Relaxed structures: Cmcm TiSi2(021) on Fm-3m CdF2(110)

3 cells of TiSi2(021) on 4 of CdF2(110), with [3-12] along [1-1-1]; the film is strained by +1.8% and −0.4% in the plane and −0.4% along its normal. The learned potential PET-MAD placed the film on the substrate, for up to three pairs of terminations. DFT then relaxed up to 6 Å on each side of the interface, with the rest of the substrate held and the rest of the film rigid, and the same atoms of each slab alone.

The interface (40 Cd, 80 F, 48 Si and 24 Ti atoms), relaxed in r2SCAN+rVV10:
192
Lattice="7.6063 5.3784 0 -7.6063 5.3784 0 0 0 44.8" pbc="T T F"
F 0.003 1.417 7.061
F -3.805 3.964 7.055
F -0.002 3.964 7.055
F 3.801 3.964 7.055
F -3.8 6.795 7.061
F 0.003 6.795 7.061
F 3.806 6.795 7.061
F -0.002 9.342 7.055
Cd -1.9 2.69 7.252
Cd 1.903 2.69 7.252
Cd -1.9 8.069 7.252
Cd 1.903 8.069 7.252
Cd -3.804 5.378 8.902
Cd -0.001 5.378 8.902
Cd 3.802 5.378 8.902
Cd 7.605 5.378 8.902
F -5.707 4.059 9.037
F -1.903 4.059 9.037
F 1.9 4.058 9.037
F 5.703 4.059 9.037
F -5.705 6.697 9.034
F -1.901 6.697 9.034
F 1.902 6.697 9.034
F 5.705 6.697 9.034
F -0.001 1.342 10.883
Cd -1.903 2.689 10.918
Cd 1.901 2.689 10.918
F -3.805 4.034 10.882
F -0.002 4.034 10.882
F 3.801 4.033 10.882
F -3.804 6.721 10.883
F -0.001 6.721 10.883
F 3.802 6.721 10.883
Cd -1.903 8.067 10.918
Cd 1.9 8.067 10.918
F -0.002 9.412 10.882
Cd 0 0 12.784
F -1.902 1.345 12.784
F 1.902 1.345 12.784
F -5.705 4.034 12.784
F -1.902 4.034 12.784
F 1.902 4.034 12.784
F 5.705 4.034 12.784
Cd -3.803 5.378 12.784
Cd 0 5.378 12.784
Cd 3.803 5.378 12.784
F -1.902 6.723 12.784
F 1.902 6.723 12.784
F 0 1.345 14.685
Cd -1.902 2.689 14.685
Cd 1.902 2.689 14.685
F -3.803 4.034 14.685
F 0 4.034 14.685
F 3.803 4.034 14.685
F -3.803 6.723 14.685
F 0 6.723 14.685
F 3.803 6.723 14.685
Cd -1.902 8.068 14.685
Cd 1.902 8.068 14.685
F 0 9.412 14.685
Cd 0 0 16.587
F -1.902 1.345 16.587
F 1.902 1.345 16.587
F -5.705 4.034 16.587
F -1.902 4.034 16.587
F 1.902 4.034 16.587
F 5.705 4.034 16.587
Cd -3.803 5.378 16.587
Cd 0 5.378 16.587
Cd 3.803 5.378 16.587
F -1.902 6.723 16.587
F 1.902 6.723 16.587
F 0 1.345 18.488
Cd -1.902 2.689 18.488
Cd 1.902 2.689 18.488
F -3.803 4.034 18.488
F 0 4.034 18.488
F 3.803 4.034 18.488
F -3.803 6.723 18.488
F 0 6.723 18.488
F 3.803 6.723 18.488
Cd -1.902 8.068 18.488
Cd 1.902 8.068 18.488
F 0 9.412 18.488
F 1.822 1.345 20.337
F -1.897 4.05 20.348
F -5.557 4.101 20.329
F 5.586 4.111 20.321
F 1.926 4.077 20.362
Cd -3.731 5.407 20.389
F 5.684 6.713 20.422
F -1.803 6.753 20.438
F 1.966 6.771 20.397
Cd 0.007 10.727 20.413
Cd 0.033 5.385 20.481
Cd 3.767 5.418 20.451
F 0.023 9.084 21.954
Cd -2.055 8.225 22.139
Cd 1.799 2.636 22.181
F -0.019 3.898 22.221
F -3.915 6.779 22.16
Cd 2.105 8.215 22.152
Cd -1.794 2.587 22.284
F -0.035 1.229 22.429
F -3.4 4.038 22.494
F 3.543 4.038 22.481
F 0.422 6.617 22.498
F 3.862 6.731 22.597
F -5.64 4.985 23.145
F 5.849 4.801 23.33
F -2.076 6.934 23.85
Cd -3.702 5.426 24.269
F 1.66 2.026 24.426
F 1.551 4.849 24.408
F 2.004 8.112 24.415
Cd 0.168 10.523 24.358
Cd 4.1 5.104 24.481
Cd -0.036 6.741 24.605
F -1.139 4.425 24.803
F -1.659 1.749 24.902
Si 2.147 1.611 26.014
Si 2.185 8.693 26.041
Si 1.958 5.062 26.052
Si -1.333 5.011 26.381
Si -1.241 8.707 26.377
Si -1.132 1.559 26.506
Ti 3.781 3.357 27.12
Ti -3.886 5.1 27.13
Ti 3.726 6.891 27.203
Ti -6.999 5.127 27.311
Ti 0.539 6.851 27.389
Ti 0.602 3.306 27.515
Si -2.062 3.301 27.89
Si 5.604 5.117 27.882
Si -2.045 6.915 27.877
Si 2.445 5.104 28.428
Si -5.172 6.909 28.385
Si 2.402 8.685 28.405
Si 0.226 1.491 29.212
Si 0.196 5.115 29.215
Si 0.19 8.704 29.18
Si -2.862 5.112 29.547
Si 4.722 6.886 29.572
Si -2.864 8.687 29.552
Ti 2.161 3.312 30.238
Ti -5.449 5.111 30.223
Ti 2.148 6.899 30.237
Ti -1.109 3.308 30.494
Ti 6.497 5.102 30.502
Ti -1.112 6.904 30.5
Si -3.691 3.316 31.113
Si 3.925 5.101 31.126
Si -3.681 6.9 31.117
Si 0.813 1.518 31.525
Si 0.813 5.104 31.525
Si 0.813 8.689 31.525
Si -1.417 1.523 32.356
Si -1.417 5.109 32.356
Si -1.417 8.694 32.356
Si 3.08 3.315 32.723
Si -4.526 5.108 32.723
Si 3.08 6.901 32.723
Ti 0.529 3.312 33.337
Ti -7.077 5.104 33.337
Ti 0.529 6.897 33.337
Ti -2.757 3.312 33.605
Ti 4.85 5.105 33.605
Ti -2.757 6.898 33.605
Si 2.292 5.109 34.267
Si -5.314 6.901 34.267
Si 2.292 8.694 34.267
Si -0.755 1.521 34.675
Si -0.755 5.106 34.675
Si -0.755 8.692 34.675
Si 4.607 3.313 35.455
Si -2.999 5.106 35.455
Si 4.607 6.898 35.455
Si 1.426 3.313 35.892
Si -6.18 5.106 35.892
Si 1.426 6.899 35.892
Ti -1.165 3.312 36.484
Ti 6.442 5.105 36.484
Ti -1.165 6.898 36.484
Ti -4.371 3.313 36.719
Ti 3.235 5.105 36.719
Ti -4.371 6.898 36.719
Si 0.7 1.521 37.378
Si 0.7 5.107 37.378
Si 0.7 8.692 37.378
Si -2.784 5.107 37.761
Si 4.822 6.899 37.761
Si -2.784 8.692 37.761

The strained slab of Cmcm TiSi2(021) alone (48 Si and 24 Ti atoms), relaxed in r2SCAN+rVV10:
72
Lattice="7.6063 5.3784 0 -7.6063 5.3784 0 0 0 25.6" pbc="T T F"
Si 2.247 5.089 6.961
Si -5.36 6.882 6.961
Si 2.247 8.675 6.961
Si -1.182 1.503 7.26
Si -1.182 5.089 7.26
Si -1.182 8.674 7.26
Ti 3.887 3.296 7.992
Ti -3.719 5.089 7.992
Ti 3.887 6.882 7.992
Ti 0.709 3.296 8.259
Ti -6.897 5.089 8.259
Ti 0.709 6.882 8.259
Si -1.896 3.296 8.769
Si 5.71 5.089 8.769
Si -1.896 6.882 8.769
Si 2.496 5.089 9.261
Si -5.111 6.881 9.261
Si 2.496 8.674 9.261
Si 0.261 1.503 10.049
Si 0.261 5.089 10.049
Si 0.261 8.675 10.049
Si -2.77 5.089 10.431
Si 4.837 6.882 10.431
Si -2.77 8.675 10.431
Ti 2.258 3.295 11.097
Ti -5.349 5.088 11.097
Ti 2.258 6.881 11.097
Ti -1.011 3.297 11.389
Ti 6.595 5.09 11.389
Ti -1.011 6.882 11.389
Si -3.584 3.297 11.983
Si 4.022 5.089 11.983
Si -3.584 6.882 11.983
Si 0.913 1.501 12.389
Si 0.913 5.087 12.389
Si 0.913 8.672 12.389
Si -1.317 1.506 13.219
Si -1.317 5.091 13.219
Si -1.317 8.677 13.219
Si 3.18 3.298 13.586
Si -4.426 5.091 13.586
Si 3.18 6.884 13.586
Ti 0.629 3.295 14.2
Ti -6.977 5.087 14.2
Ti 0.629 6.88 14.2
Ti -2.656 3.295 14.469
Ti 4.95 5.088 14.469
Ti -2.656 6.881 14.469
Si 2.392 5.091 15.131
Si -5.214 6.884 15.131
Si 2.392 8.677 15.131
Si -0.655 1.504 15.539
Si -0.655 5.089 15.539
Si -0.655 8.675 15.539
Si -2.899 5.088 16.319
Si 4.708 6.881 16.319
Si -2.899 8.674 16.319
Si 1.526 3.296 16.756
Si -6.08 5.089 16.756
Si 1.526 6.882 16.756
Ti -1.065 3.295 17.347
Ti 6.542 5.088 17.347
Ti -1.065 6.881 17.347
Ti -4.271 3.296 17.583
Ti 3.335 5.088 17.583
Ti -4.271 6.881 17.583
Si 0.8 1.504 18.242
Si 0.8 5.09 18.242
Si 0.8 8.675 18.242
Si -2.684 5.09 18.625
Si 4.922 6.882 18.625
Si -2.684 8.675 18.625
